Relaxed structures from a DFT study of Na on Al's site in YAl3N4 (Cm)

They can include metastable forms and reference structures, such as a clean host or a free molecule. Learned potentials proposed many of the starting structures, and made any amorphous part.

A periodic cell (Al26N36NaY9, charge +2, net moment 2 μB), relaxed in HSE06:
72
Lattice="0 -9.8123 0 9.1326 0 5.0285 -8.6343 -4.9061 5.0669" pbc="T T T"
Y -0.015 -9.83 0.038
N 0.096 -8.157 1.329
N 0.121 -4.988 1.311
N 0.154 -1.676 1.33
Al 1.782 -8.155 2.077
Al 1.808 -4.944 2.081
Al 1.829 -1.712 2.082
Al -1.387 -1.635 2.342
Al -1.36 -5.011 2.416
Al -1.377 -8.217 2.451
Al 4.235 -9.749 2.658
N -1.355 -3.305 3.258
N -1.237 -9.893 3.421
N 4.651 -8.14 3.406
N 4.674 -1.548 3.389
N -1.303 -6.625 3.543
N 4.627 -4.834 3.48
N 1.303 -8.284 3.896
N 1.197 -4.953 3.932
N 1.265 -1.724 3.938
N -4.612 -9.854 3.991
N -4.815 -3.343 3.959
N -4.46 -6.598 4.126
Al 0.288 -3.318 4.144
N 7.13 -9.802 4.19
Al 0.383 -9.892 4.432
Al -5.488 -8.208 4.54
Al 6.271 -8.214 4.503
Al 0.398 -6.679 4.474
Al 6.264 -4.898 4.463
Al 6.317 -1.604 4.46
Al -5.571 -11.339 4.628
Al -5.503 -5.098 4.594
Y -2.849 -12.688 4.801
Y -2.7 -9.488 4.995
Y 9.125 -3.317 5.023
Y 3.163 -8.192 5.116
Y 3.111 -4.993 5.083
Y 3.181 -1.736 5.062
Y -2.537 -6.172 5.299
N -1.472 -4.181 6.035
N -0.648 -3.226 6.042
N -2.76 -11.194 6.305
N 3.326 -9.894 6.367
N -2.52 -7.928 6.446
N 0.399 -6.887 6.387
N 3.467 -3.365 6.364
N 0.067 -9.902 6.523
N -5.822 -8.213 6.539
N 3.468 -6.583 6.455
N 6.07 -4.997 6.48
N -5.847 -4.934 6.533
N 5.983 -1.681 6.497
N -5.859 -11.453 6.563
N 5.995 -8.213 6.559
Al 5.201 -3.365 6.995
Al -1.128 -11.258 7.128
Al 5.036 -9.861 7.127
Al -0.784 -8.173 7.137
Al 5.138 -6.597 7.214
Na -0.095 -4.964 7.448
Al -4.131 -11.359 7.519
Al 1.873 -9.892 7.513
Al -4.054 -8.136 7.512
Al 1.972 -6.709 7.504
Al 2.668 -3.351 7.967
N 2.04 -11.504 8.541
N 2.053 -8.282 8.542
N 2.058 -5.042 8.539
N -1.543 -11.457 8.956
N -1.445 -8.184 9.016
Y 0.408 -11.487 10.015

A periodic cell (Al26N36NaY9, charge +1, net moment 1 μB), relaxed in HSE06:
72
Lattice="0 -9.8123 0 9.1326 0 5.0285 -8.6343 -4.9061 5.0669" pbc="T T T"
N 0.106 -8.246 1.215
N 0.107 -1.565 1.216
N 0.123 -4.906 1.373
Al 1.824 -8.197 1.989
Al 1.826 -1.611 1.989
Al 1.841 -4.905 2.088
Al -1.314 -8.181 2.443
Al -1.315 -1.637 2.44
Al -1.349 -4.909 2.481
Al 4.338 -9.806 2.695
N -1.252 -9.817 3.407
N 4.715 -4.907 3.4
N 4.512 -8.093 3.512
N -1.286 -6.555 3.511
N -1.284 -3.262 3.51
N 4.524 -1.718 3.499
N 1.238 -8.213 3.784
N 1.245 -1.595 3.787
N -4.566 -9.812 3.952
N 1.313 -4.904 3.957
N -4.517 -6.52 4.056
N -4.519 -3.288 4.052
Al 0.377 -9.812 4.363
Al 0.422 -6.598 4.412
Al 6.342 -4.906 4.419
Al 0.424 -3.211 4.415
Al -5.455 -11.442 4.499
Al -5.454 -8.181 4.5
Al 6.136 -8.031 4.47
Al -5.531 -4.905 4.481
Al 6.144 -1.781 4.464
Y -8.606 -8.192 5.05
Y 3.009 -11.502 5.126
Y -2.669 -9.817 5.056
Y 2.994 -8.122 5.137
Y 3.26 -4.908 5.08
Y -2.637 -6.399 5.263
Y -2.639 -3.418 5.255
N 0.403 -12.741 6.328
N 0.414 -6.894 6.325
N -2.57 -11.519 6.39
N 3.375 -9.815 6.356
N -2.566 -8.115 6.388
N 3.465 -3.297 6.449
N 6.076 -1.625 6.449
N -5.839 -11.44 6.49
N 0.119 -9.815 6.482
N -5.837 -8.182 6.489
N 6.075 -8.186 6.455
N 3.467 -6.514 6.455
N -5.759 -4.902 6.503
N 6.086 -4.906 6.485
Na -0.201 -4.914 6.988
Al -0.77 -11.427 7.071
Al 5.087 -9.811 7.093
Al -0.764 -8.204 7.069
Al 5.156 -6.53 7.177
Al 5.153 -3.283 7.174
N -2.403 -4.91 7.302
Al -4.12 -11.432 7.492
Al 1.926 -9.818 7.523
Al -4.118 -8.198 7.488
Al 1.955 -6.608 7.508
Al 1.952 -3.211 7.502
N 2.068 -11.431 8.521
N 2.07 -8.204 8.52
N 1.923 -4.91 8.514
N -1.85 -4.896 8.616
N -1.415 -11.469 8.965
N -1.41 -8.155 8.963
Y 0.201 -4.905 9.929
Y 0.523 -11.43 10.077

A periodic cell (Al26N36NaY9), relaxed in HSE06:
72
Lattice="0 -9.8123 0 9.1326 0 5.0285 -8.6343 -4.9061 5.0669" pbc="T T T"
N 0.107 -8.252 1.217
N 0.105 -1.564 1.217
N 0.119 -4.907 1.378
Al 1.832 -8.21 1.991
Al 1.831 -1.602 1.99
Al 1.839 -4.905 2.089
Al -1.318 -8.177 2.442
Al -1.318 -1.644 2.443
Al -1.35 -4.91 2.498
Al 4.421 -9.816 2.654
N -1.241 -9.817 3.404
N 4.709 -4.909 3.414
N 4.505 -8.083 3.504
N -1.281 -6.556 3.517
N -1.279 -3.266 3.519
N 4.505 -1.739 3.505
N 1.244 -8.212 3.789
N 1.244 -1.595 3.788
N -4.576 -9.812 3.947
N 1.319 -4.904 3.96
N -4.524 -6.519 4.064
N -4.525 -3.292 4.063
Al 0.382 -9.811 4.366
Al 6.162 -8.078 4.407
Al 0.421 -6.6 4.417
Al 6.343 -4.906 4.421
Al 0.422 -3.211 4.417
Al 6.162 -1.735 4.406
Al -5.455 -11.448 4.5
Al -5.454 -8.176 4.501
Al -5.533 -4.906 4.492
Y 8.807 -9.812 4.854
Y -2.675 -9.812 5.038
Y 3.015 -11.499 5.125
Y -8.613 -11.433 5.055
Y -8.613 -8.193 5.054
Y 3.016 -8.122 5.125
Y 3.262 -4.905 5.09
Y -2.635 -6.394 5.316
Y -2.635 -3.414 5.315
N 0.411 -12.735 6.329
N 0.413 -6.892 6.329
N -2.567 -11.477 6.399
N 3.377 -9.811 6.359
N -2.567 -8.148 6.397
N -5.841 -11.437 6.489
N 0.132 -9.812 6.482
N -5.841 -8.187 6.489
N 6.076 -8.185 6.452
N 3.465 -6.515 6.461
N -5.765 -4.906 6.508
N 6.085 -4.906 6.493
N 3.464 -3.295 6.46
N 6.077 -1.627 6.454
Na -0.246 -4.907 6.994
Al -0.768 -11.418 7.076
Al 5.094 -9.812 7.083
Al -0.768 -8.206 7.074
N -2.422 -4.911 7.141
Al 5.157 -6.535 7.185
Al 5.157 -3.276 7.184
Al 1.946 -13.024 7.506
Al -4.117 -11.427 7.499
Al 1.929 -9.814 7.524
Al -4.116 -8.203 7.497
Al 1.947 -6.606 7.507
N 2.065 -11.428 8.525
N 2.066 -8.202 8.525
N 1.911 -4.91 8.518
N -1.888 -4.906 8.633
N -1.408 -11.46 8.962
N -1.409 -8.163 8.961

A periodic cell (Al26N36NaY9, charge -2), relaxed in HSE06:
72
Lattice="0 -9.8123 0 9.1326 0 5.0285 -8.6343 -4.9061 5.0669" pbc="T T T"
N 0.124 -8.178 1.304
N 0.169 -4.907 1.32
N 0.123 -1.636 1.304
Al 1.834 -8.195 2.046
Al 1.834 -1.616 2.045
Al 1.869 -4.905 2.079
Al -1.335 -8.174 2.447
Al -1.335 -1.643 2.446
Al -1.294 -4.909 2.458
N -1.221 -9.814 3.443
N -1.175 -6.538 3.43
N 4.711 -4.909 3.435
N -1.177 -3.277 3.429
N 4.662 -8.167 3.48
N 4.66 -1.651 3.481
N 1.299 -8.21 3.872
N 1.32 -4.904 3.938
N 1.299 -1.598 3.871
N -4.61 -9.812 3.997
N -4.633 -6.547 3.98
N -4.631 -3.265 3.981
N 7.071 -9.812 4.271
Al 0.406 -9.811 4.429
Al 6.333 -4.906 4.449
Al -5.505 -11.448 4.494
Al -5.505 -8.177 4.494
Al 6.281 -8.186 4.53
Al 0.435 -6.584 4.46
Al -5.51 -4.906 4.494
Al 0.434 -3.227 4.459
Al 6.279 -1.625 4.531
Y -2.688 -6.548 5.05
Y 3.148 -11.457 5.065
Y -2.685 -9.815 5.082
Y 3.151 -8.172 5.064
Y 3.228 -4.909 5.051
Y -2.685 -3.271 5.052
N -2.84 -4.91 6.278
N 0.318 -12.806 6.367
N -2.552 -11.454 6.421
N 3.367 -9.815 6.394
N -2.553 -8.177 6.42
N 0.319 -6.821 6.367
N 3.409 -6.537 6.381
N 3.41 -3.281 6.383
N -5.809 -11.453 6.521
N 0.116 -9.813 6.508
N -5.808 -8.171 6.521
N -5.886 -4.906 6.508
N 6.056 -4.907 6.518
N 6.009 -8.149 6.586
N 6.011 -1.665 6.585
Al -0.804 -11.444 7.1
Al 5.071 -9.813 7.15
Al -0.804 -8.182 7.1
Al 5.079 -6.537 7.154
Na -0.756 -4.908 7.158
Al 5.08 -3.277 7.155
Al -4.033 -11.466 7.53
Al 1.882 -9.816 7.503
Al -4.032 -8.164 7.53
Al 1.893 -6.576 7.455
Al -4.111 -4.909 7.523
Al 1.892 -3.244 7.455
N 1.998 -4.91 8.439
N 2.027 -11.44 8.502
N 2.027 -8.193 8.502
N -1.426 -11.456 9.013
N -1.428 -8.166 9.013
Y 0.462 -4.906 10.044
Y 0.503 -11.448 10.074
Y 0.502 -8.18 10.074

A periodic cell (Al26N36NaY9, charge -1, net moment 1 μB), relaxed in HSE06:
72
Lattice="0 -9.8123 0 9.1326 0 5.0285 -8.6343 -4.9061 5.0669" pbc="T T T"
N 0.118 -8.203 1.274
N 0.163 -4.908 1.331
N 0.119 -1.615 1.275
Al 1.835 -8.199 2.026
Al 1.837 -1.615 2.026
Al 1.867 -4.907 2.08
Al 4.498 -9.816 2.497
Al -1.322 -8.175 2.452
Al -1.305 -4.911 2.457
Al -1.322 -1.648 2.451
N -1.229 -9.818 3.428
N -1.196 -6.543 3.44
N 4.714 -4.909 3.423
N -1.195 -3.28 3.44
N 4.614 -8.145 3.487
N 4.615 -1.675 3.487
N 1.278 -8.214 3.84
N 1.278 -1.597 3.84
N 1.321 -4.906 3.939
N -4.601 -9.812 3.982
N -4.603 -6.536 3.995
N -4.6 -3.278 3.995
N 6.935 -9.812 4.201
Al 0.394 -9.813 4.408
Al 0.436 -6.587 4.442
Al 6.335 -4.907 4.437
Al 0.436 -3.227 4.443
Al -5.489 -11.45 4.495
Al -5.49 -8.176 4.495
Al 6.206 -8.098 4.528
Al -5.519 -4.908 4.484
Al 6.208 -1.716 4.526
Y 3.102 -11.469 5.076
Y -2.682 -9.813 5.07
Y 3.102 -8.16 5.077
Y -2.671 -6.518 5.103
Y 3.241 -4.909 5.053
Y -2.668 -3.295 5.104
N 0.345 -12.79 6.356
N -2.553 -11.455 6.416
N 3.373 -9.815 6.383
N -2.553 -8.171 6.414
N 0.348 -6.838 6.354
N 3.429 -6.533 6.398
N 3.431 -3.284 6.397
N -5.816 -11.452 6.509
N 0.127 -9.813 6.501
N -5.815 -8.175 6.509
N 6.035 -8.161 6.546
N -5.86 -4.906 6.497
N -2.726 -4.907 6.458
N 6.068 -4.908 6.503
N 6.036 -1.653 6.547
Al -0.793 -11.435 7.086
Al 5.074 -9.813 7.137
Al -0.793 -8.189 7.084
Na -0.605 -4.908 7.134
Al 5.104 -6.533 7.158
Al 5.105 -3.283 7.158
Al -4.055 -11.455 7.514
Al 1.898 -9.817 7.508
Al -4.054 -8.176 7.513
Al 1.912 -6.59 7.46
Al 1.913 -3.23 7.457
N 2.042 -11.44 8.505
N 2.042 -8.194 8.504
N 1.979 -4.91 8.452
N -1.419 -11.46 9.001
N -1.42 -8.166 8.999
Y 0.436 -4.913 10.016
Y 0.518 -11.438 10.074
Y 0.515 -8.186 10.072

A periodic cell (Al26N36NaY9, net moment 2 μB), relaxed in HSE06:
72
Lattice="0 -9.8123 0 9.1326 0 5.0285 -8.6343 -4.9061 5.0669" pbc="T T T"
N 0.123 -8.204 1.283
N 0.157 -4.916 1.34
N 0.132 -1.628 1.3
Al 1.838 -8.204 2.037
Al 1.854 -1.627 2.033
Al 1.865 -4.917 2.076
Al -1.336 -1.647 2.442
Al -1.326 -8.182 2.452
Al -1.32 -4.926 2.455
N -1.227 -9.829 3.425
N -1.21 -6.554 3.443
N 4.705 -4.903 3.434
N -1.218 -3.285 3.433
N 4.621 -8.139 3.497
N 4.654 -1.661 3.455
N 1.275 -8.228 3.849
N 1.303 -4.917 3.945
N 1.286 -1.624 3.873
N -4.605 -9.811 3.98
N -4.606 -6.536 4.003
N -4.654 -3.278 3.969
N 6.962 -9.802 4.226
Al 0.431 -3.252 4.339
Al 0.392 -9.825 4.405
Al 0.419 -6.608 4.442
Al -5.496 -11.433 4.511
Al -5.493 -8.176 4.5
Al -5.521 -4.921 4.495
Al 6.319 -4.896 4.459
Al 6.228 -1.715 4.517
Al 6.201 -8.095 4.55
Y 3.157 -11.447 5.043
Y -2.724 -13.08 5.065
Y -2.689 -9.803 5.058
Y -8.616 -8.194 5.056
Y 3.099 -8.161 5.082
Y -2.669 -6.495 5.115
Y 3.225 -4.905 5.054
N 0.342 -12.734 6.366
N -2.585 -11.444 6.41
N 3.37 -9.816 6.382
N -2.544 -8.171 6.413
N 0.345 -6.852 6.359
N 3.425 -6.527 6.4
N -2.689 -4.852 6.432
N 3.426 -3.263 6.368
N -5.821 -11.456 6.514
N 0.131 -9.86 6.502
N -5.813 -8.184 6.515
N -5.854 -4.912 6.5
N 6.058 -4.906 6.505
N 6.032 -1.655 6.533
N 6.031 -8.16 6.55
Al 5.069 -9.81 7.134
Al -0.802 -8.191 7.1
Na -0.586 -4.92 7.149
Al 5.099 -3.282 7.142
Al -0.898 -11.377 7.153
Al 5.095 -6.532 7.166
Al -4.072 -11.449 7.524
Al 1.909 -9.817 7.514
Al -4.047 -8.179 7.509
Al 1.915 -6.605 7.462
Al 2.031 -3.227 7.543
Al -4.098 -14.7 7.551
N 1.961 -4.91 8.445
N 2.038 -11.431 8.518
N 2.037 -8.197 8.511
N -1.439 -11.452 9.02
N -1.416 -8.171 9.004
Y 0.446 -4.918 10.046
Y 0.506 -11.447 10.085

A periodic cell (Al26N36NaY9, charge +4), relaxed in DD-RSH-CAM:
72
Lattice="0 -9.8123 0 9.1326 0 5.0285 -8.6343 -4.9061 5.0669" pbc="T T T"
Y 0.034 -6.45 0.046
N 0.121 -8.218 1.187
N 0.137 -1.535 1.217
N 0.192 -4.795 1.523
Al 1.821 -8.215 1.996
Al 1.879 -1.593 1.958
Al 1.978 -4.958 2.069
Al -1.384 -1.567 2.335
Al -1.319 -8.206 2.408
Al -1.44 -4.987 2.411
Al 4.35 -9.802 2.76
N -1.389 -3.277 3.315
N -1.267 -9.836 3.382
N 4.735 -4.869 3.392
N 4.558 -8.079 3.53
N -1.259 -6.588 3.463
Al 0.43 -3.396 3.474
N 4.546 -1.68 3.535
N 6.831 -9.762 3.817
N 1.252 -8.292 3.791
N 1.204 -1.722 3.756
N -4.573 -9.801 3.97
N 7.173 -6.49 4.012
N 1.357 -4.945 3.965
N -4.714 -3.285 3.959
N -4.437 -6.562 4.1
Al 0.358 -9.892 4.283
Al 0.436 -6.663 4.388
Al -5.45 -8.179 4.513
Al 6.302 -4.831 4.489
Al 6.162 -1.719 4.51
Al -5.467 -11.319 4.605
Al 6.142 -8.019 4.584
Al -5.467 -5.068 4.601
Y -2.746 -12.989 5.003
Y -2.674 -9.635 5.025
Y -8.597 -8.166 5.065
Y 3.312 -4.978 5.068
Y 2.987 -1.741 5.095
Y 3.01 -8.169 5.154
Y -2.514 -6.305 5.246
N -2.639 -11.384 6.349
N 0.419 -6.82 6.336
N 3.336 -9.882 6.362
N -2.504 -8 6.429
Na 0.566 -4.462 6.408
N 3.464 -3.336 6.396
N -5.813 -11.461 6.517
N -5.797 -8.182 6.505
N 6.047 -8.195 6.51
N 3.474 -6.562 6.467
N -5.702 -4.911 6.538
N 6.044 -4.935 6.461
N 6.034 -1.622 6.456
N 0.103 -9.877 6.553
N -1.66 -4.419 6.643
Al 5.207 -3.281 7.049
Al 5.041 -9.825 7.103
Al -0.743 -8.107 7.112
Al 5.134 -6.583 7.21
Al -1.155 -11.016 7.308
Al -4.111 -11.417 7.522
Al -4.057 -8.138 7.506
Al 1.976 -6.646 7.513
Al 1.93 -9.859 7.556
N -2.303 -4.809 7.608
Al 2.736 -3.293 8.025
N 2.071 -8.23 8.537
N 2.082 -11.461 8.593
N 2.086 -4.976 8.564
N -1.408 -8.128 9.016
Y 0.32 -4.882 9.853

A periodic cell (Al26N36NaY9, charge +3, net moment 1 μB), relaxed in DD-RSH-CAM:
72
Lattice="0 -9.8123 0 9.1326 0 5.0285 -8.6343 -4.9061 5.0669" pbc="T T T"
Y 0.021 -6.471 0.02
N 0.121 -8.227 1.18
N 0.151 -1.53 1.21
N 0.189 -4.838 1.494
Al 1.824 -8.225 1.996
Al 1.887 -1.586 1.965
Al 1.961 -4.965 2.068
Al -1.373 -1.566 2.321
Al -1.312 -8.205 2.405
Al -1.426 -4.997 2.419
Al 4.407 -9.792 2.744
N -1.367 -3.268 3.272
N -1.256 -9.843 3.38
N 4.708 -4.858 3.431
N 4.548 -8.06 3.529
N -1.265 -6.596 3.481
Al 0.434 -3.382 3.514
N 4.529 -1.682 3.553
N 6.836 -9.781 3.785
N 1.249 -8.293 3.792
N 1.212 -1.715 3.768
N -4.585 -9.8 3.961
N 7.162 -6.489 3.994
N 1.343 -4.946 3.967
N -4.706 -3.292 3.972
N -4.428 -6.57 4.118
Al 0.357 -9.892 4.302
Al 0.426 -6.673 4.396
Al -5.453 -8.176 4.52
Al 6.157 -8.06 4.534
Al 6.295 -4.84 4.495
Al 6.178 -1.7 4.48
Al -5.459 -11.325 4.611
Al -5.449 -5.068 4.615
Y -2.699 -12.911 5.002
Y -2.687 -9.556 4.999
Y -8.599 -8.176 5.08
Y 3.018 -8.17 5.146
Y 3.29 -4.983 5.092
Y 2.994 -1.74 5.106
Y -2.495 -6.245 5.322
N -2.692 -11.264 6.335
N 0.441 -6.85 6.342
N 3.337 -9.876 6.363
N 3.482 -3.338 6.404
N -5.822 -11.461 6.521
N 0.107 -9.894 6.55
N -5.804 -8.188 6.512
N 6.057 -8.201 6.504
N -2.503 -7.996 6.464
N 3.484 -6.575 6.482
N -5.699 -4.914 6.549
N 6.053 -4.944 6.473
Na 0.486 -4.5 6.46
N -1.714 -4.317 6.52
N 6.039 -1.621 6.452
Al 5.046 -9.824 7.093
Al -0.748 -8.116 7.129
Al 5.223 -3.286 7.055
Al 5.148 -6.593 7.223
Al -1.181 -11.029 7.283
Al -4.12 -11.396 7.529
Al -4.055 -8.137 7.528
Al 1.983 -6.659 7.522
N -2.325 -4.909 7.511
Al 1.933 -9.864 7.557
Al 2.748 -3.304 8.031
N 2.066 -8.239 8.549
N 2.093 -11.469 8.588
N 2.089 -4.984 8.569
N -1.402 -8.143 9.03
Y 0.299 -4.891 9.836

A periodic cell (Al26N36NaY9, charge +2, net moment 2 μB), relaxed in DD-RSH-CAM:
72
Lattice="0 -9.8123 0 9.1326 0 5.0285 -8.6343 -4.9061 5.0669" pbc="T T T"
Y -0.019 -9.827 0.038
N 0.095 -8.157 1.331
N 0.122 -4.988 1.306
N 0.153 -1.674 1.326
Al 1.776 -8.152 2.08
Al 1.806 -4.945 2.079
Al 1.822 -1.713 2.082
Al -1.381 -1.635 2.342
Al -1.356 -5.009 2.41
Al -1.376 -8.218 2.452
Al 4.22 -9.755 2.671
N -1.343 -3.307 3.25
N -1.238 -9.894 3.423
N 4.645 -8.147 3.415
N 4.668 -1.552 3.402
N -1.291 -6.624 3.539
N 4.637 -4.838 3.473
N 1.303 -8.285 3.896
N 1.206 -4.951 3.93
N 1.262 -1.724 3.935
N -4.611 -9.848 3.997
N -4.815 -3.341 3.963
N -4.466 -6.59 4.125
Al 0.289 -3.32 4.142
N 7.127 -9.802 4.198
Al 0.38 -9.893 4.423
Al -5.489 -8.203 4.543
Al 6.268 -8.217 4.503
Al 0.404 -6.678 4.476
Al 6.268 -4.9 4.454
Al 6.314 -1.601 4.461
Al -5.569 -11.331 4.636
Al -5.51 -5.094 4.597
Y -2.843 -12.678 4.776
Y -2.697 -9.506 5.002
Y 3.156 -8.188 5.125
Y 3.123 -4.987 5.079
Y 3.171 -1.734 5.072
Y -2.534 -6.189 5.279
N -1.471 -4.178 6.015
N -0.65 -3.232 6.024
N -2.764 -11.214 6.305
N 3.326 -9.891 6.373
N -2.522 -7.928 6.442
N 0.404 -6.892 6.388
N 3.469 -3.361 6.368
N 0.06 -9.907 6.53
N -5.823 -8.209 6.544
N 3.464 -6.575 6.454
N 6.072 -4.995 6.48
N -5.848 -4.936 6.539
N 5.987 -1.68 6.508
N -5.859 -11.451 6.568
N 5.992 -8.21 6.568
Al 5.202 -3.362 6.981
Al -1.134 -11.269 7.124
Al 5.034 -9.859 7.133
Al -0.785 -8.175 7.133
Al 5.132 -6.595 7.21
Na -0.113 -4.974 7.439
Al -4.131 -11.367 7.518
Al 1.881 -9.889 7.523
Al -4.051 -8.133 7.515
Al 1.974 -6.704 7.505
Al 2.68 -3.347 7.973
N 2.051 -11.501 8.549
N 2.057 -8.275 8.544
N 2.057 -5.033 8.542
N -1.541 -11.462 8.953
N -1.445 -8.181 9.014
Y 0.412 -11.49 10.015
Y 0.49 -8.222 10.088

A periodic cell (Al26N36NaY9, charge +1, net moment 1 μB), relaxed in DD-RSH-CAM:
72
Lattice="0 -9.8123 0 9.1326 0 5.0285 -8.6343 -4.9061 5.0669" pbc="T T T"
N 0.104 -8.246 1.217
N 0.102 -1.568 1.218
N 0.122 -4.906 1.367
Al 1.818 -8.195 1.994
Al 1.818 -1.616 1.994
Al 1.834 -4.906 2.089
Al -1.317 -8.179 2.441
Al -1.319 -1.636 2.44
Al -1.344 -4.907 2.478
Al 4.344 -9.809 2.691
N -1.251 -9.814 3.405
N 4.717 -4.906 3.395
N 4.519 -8.094 3.509
N -1.283 -6.553 3.514
N -1.283 -3.262 3.514
N 4.525 -1.718 3.502
N 1.242 -8.214 3.79
N 1.245 -1.595 3.792
N -4.566 -9.813 3.953
N 1.313 -4.905 3.957
N -4.515 -6.519 4.058
N -4.517 -3.293 4.055
Al 0.376 -9.812 4.355
Al 0.422 -6.602 4.415
Al 6.341 -4.906 4.411
Al 0.423 -3.21 4.417
Al -5.453 -11.444 4.499
Al -5.452 -8.182 4.5
Al 6.143 -8.04 4.461
Al -5.533 -4.907 4.48
Al 6.147 -1.774 4.458
Y 3.013 -11.5 5.126
Y -2.671 -9.815 5.052
Y 3.005 -8.125 5.132
Y 3.259 -4.908 5.074
Y -2.638 -6.411 5.261
Y -2.64 -3.402 5.257
N 0.408 -12.739 6.329
N 0.416 -6.892 6.326
N -2.569 -11.515 6.386
N 3.374 -9.814 6.358
N -2.566 -8.114 6.385
N 3.465 -6.514 6.448
N 3.463 -3.299 6.445
N -5.841 -11.441 6.492
N 0.114 -9.814 6.49
N -5.839 -8.183 6.491
N 6.07 -8.183 6.454
N -5.764 -4.905 6.51
N 6.082 -4.906 6.493
N 6.071 -1.63 6.451
Na -0.202 -4.911 6.99
Al -0.767 -11.427 7.069
Al 5.084 -9.812 7.092
Al -0.764 -8.2 7.067
Al 5.147 -6.529 7.175
Al 5.145 -3.284 7.173
N -2.401 -4.909 7.318
Al 1.957 -13.019 7.501
Al -4.117 -11.433 7.489
Al 1.933 -9.815 7.528
Al -4.115 -8.194 7.487
Al 1.96 -6.609 7.504
N 2.072 -11.429 8.524
N 2.073 -8.2 8.523
N 1.926 -4.909 8.514
N -1.846 -4.9 8.622
N -1.417 -11.467 8.965
N -1.414 -8.156 8.963
Y 0.203 -4.906 9.927
Y 0.518 -11.432 10.076
Y 0.52 -8.193 10.076

A periodic cell (Al26N36NaY9), relaxed in DD-RSH-CAM:
72
Lattice="0 -9.8123 0 9.1326 0 5.0285 -8.6343 -4.9061 5.0669" pbc="T T T"
N 0.106 -8.25 1.22
N 0.105 -1.566 1.219
N 0.118 -4.907 1.376
Al 1.829 -8.209 1.995
Al 1.828 -1.602 1.995
Al 1.834 -4.905 2.089
Al -1.318 -8.178 2.443
Al -1.317 -1.643 2.443
Al -1.347 -4.91 2.498
Al 4.426 -9.817 2.654
N -1.238 -9.817 3.404
N 4.71 -4.909 3.415
N 4.51 -8.082 3.503
N -1.273 -6.556 3.518
N -1.272 -3.266 3.519
N 4.509 -1.74 3.504
N 1.245 -8.212 3.792
N 1.245 -1.595 3.792
N -4.578 -9.812 3.948
N 1.319 -4.904 3.96
N -4.527 -6.519 4.063
N -4.528 -3.291 4.062
Al 0.382 -9.811 4.362
Al 6.162 -8.079 4.402
Al 0.423 -6.601 4.419
Al 6.342 -4.906 4.417
Al 0.423 -3.209 4.419
Al 6.162 -1.734 4.401
Al -5.458 -11.447 4.5
Al -5.457 -8.176 4.5
Al -5.533 -4.905 4.493
Y 8.82 0 4.858
Y -2.676 -9.812 5.036
Y 3.021 -11.497 5.122
Y -8.613 -11.433 5.055
Y -8.614 -8.192 5.054
Y 3.022 -8.124 5.123
Y 3.262 -4.905 5.088
Y -2.634 -6.398 5.313
Y -2.634 -3.411 5.311
N 0.409 -12.735 6.331
N 0.412 -6.892 6.331
N -2.568 -11.476 6.397
N 3.375 -9.811 6.359
N -2.568 -8.148 6.396
N -5.842 -11.437 6.493
N 0.129 -9.812 6.487
N -5.841 -8.187 6.492
N 6.073 -8.185 6.455
N 3.461 -6.516 6.458
N -5.768 -4.906 6.514
N 6.083 -4.906 6.499
N 3.461 -3.294 6.456
N 6.074 -1.627 6.457
Na -0.251 -4.907 6.995
Al -0.769 -11.416 7.074
Al 5.089 -9.812 7.084
Al -0.77 -8.208 7.073
N -2.424 -4.911 7.138
Al 5.15 -6.534 7.183
Al 5.149 -3.277 7.182
Al 1.948 -13.022 7.503
Al -4.113 -11.427 7.5
Al 1.933 -9.815 7.527
Al -4.113 -8.204 7.498
Al 1.948 -6.608 7.505
N 2.066 -11.429 8.525
N 2.067 -8.201 8.526
N 1.915 -4.91 8.516
N -1.888 -4.905 8.633
N -1.408 -11.46 8.962
N -1.409 -8.163 8.96

A periodic cell (Al26N36NaY9, charge -2), relaxed in DD-RSH-CAM:
72
Lattice="0 -9.8123 0 9.1326 0 5.0285 -8.6343 -4.9061 5.0669" pbc="T T T"
N 0.122 -8.177 1.305
N 0.168 -4.907 1.321
N 0.121 -1.638 1.304
Al 1.829 -8.196 2.047
Al 1.828 -1.616 2.047
Al 1.865 -4.905 2.081
Al -1.332 -8.173 2.448
Al -1.332 -1.644 2.448
Al -1.289 -4.909 2.462
N -1.217 -9.814 3.443
N -1.173 -6.539 3.434
N 4.716 -4.909 3.436
N -1.174 -3.277 3.434
N 4.667 -8.168 3.479
N 4.665 -1.65 3.48
N 1.301 -8.21 3.872
N 1.321 -4.904 3.94
N 1.3 -1.598 3.872
N -4.61 -9.812 3.998
N -4.636 -6.547 3.978
N -4.634 -3.265 3.979
N 7.072 -9.811 4.274
Al 0.407 -9.811 4.424
Al 6.335 -4.906 4.446
Al -5.506 -11.448 4.491
Al -5.507 -8.177 4.491
Al 6.282 -8.188 4.528
Al 0.435 -6.586 4.462
Al -5.513 -4.906 4.491
Al 0.434 -3.224 4.461
Al 6.281 -1.623 4.529
Y -2.693 -6.549 5.048
Y 3.23 -4.909 5.05
Y 3.151 -11.456 5.062
Y -2.685 -9.816 5.081
Y 3.153 -8.173 5.062
Y -2.69 -3.271 5.05
N -2.85 -4.91 6.272
N 0.321 -12.803 6.369
N -2.552 -11.453 6.418
N 3.366 -9.815 6.392
N -2.551 -8.177 6.417
N 0.322 -6.825 6.368
N 3.407 -6.538 6.378
N 3.408 -3.28 6.38
N -5.81 -11.453 6.524
N 0.115 -9.813 6.511
N -5.809 -8.171 6.524
N -5.892 -4.906 6.511
N 6.054 -4.907 6.524
N 6.008 -8.149 6.59
N 6.009 -1.665 6.589
Al -0.804 -11.443 7.097
Al -0.804 -8.183 7.096
Al 5.067 -9.813 7.151
Al 5.073 -6.538 7.154
Na -0.763 -4.908 7.153
Al 5.074 -3.275 7.154
Al -4.026 -11.466 7.53
Al 1.887 -9.816 7.503
Al -4.025 -8.164 7.53
Al 1.896 -6.578 7.453
Al -4.11 -4.909 7.52
Al 1.895 -3.242 7.454
N 1.997 -4.91 8.44
N 2.029 -11.439 8.503
N 2.028 -8.194 8.504
N -1.424 -11.456 9.013
N -1.426 -8.165 9.013
Y 0.462 -4.906 10.047
Y 0.504 -11.448 10.074
Y 0.503 -8.181 10.074
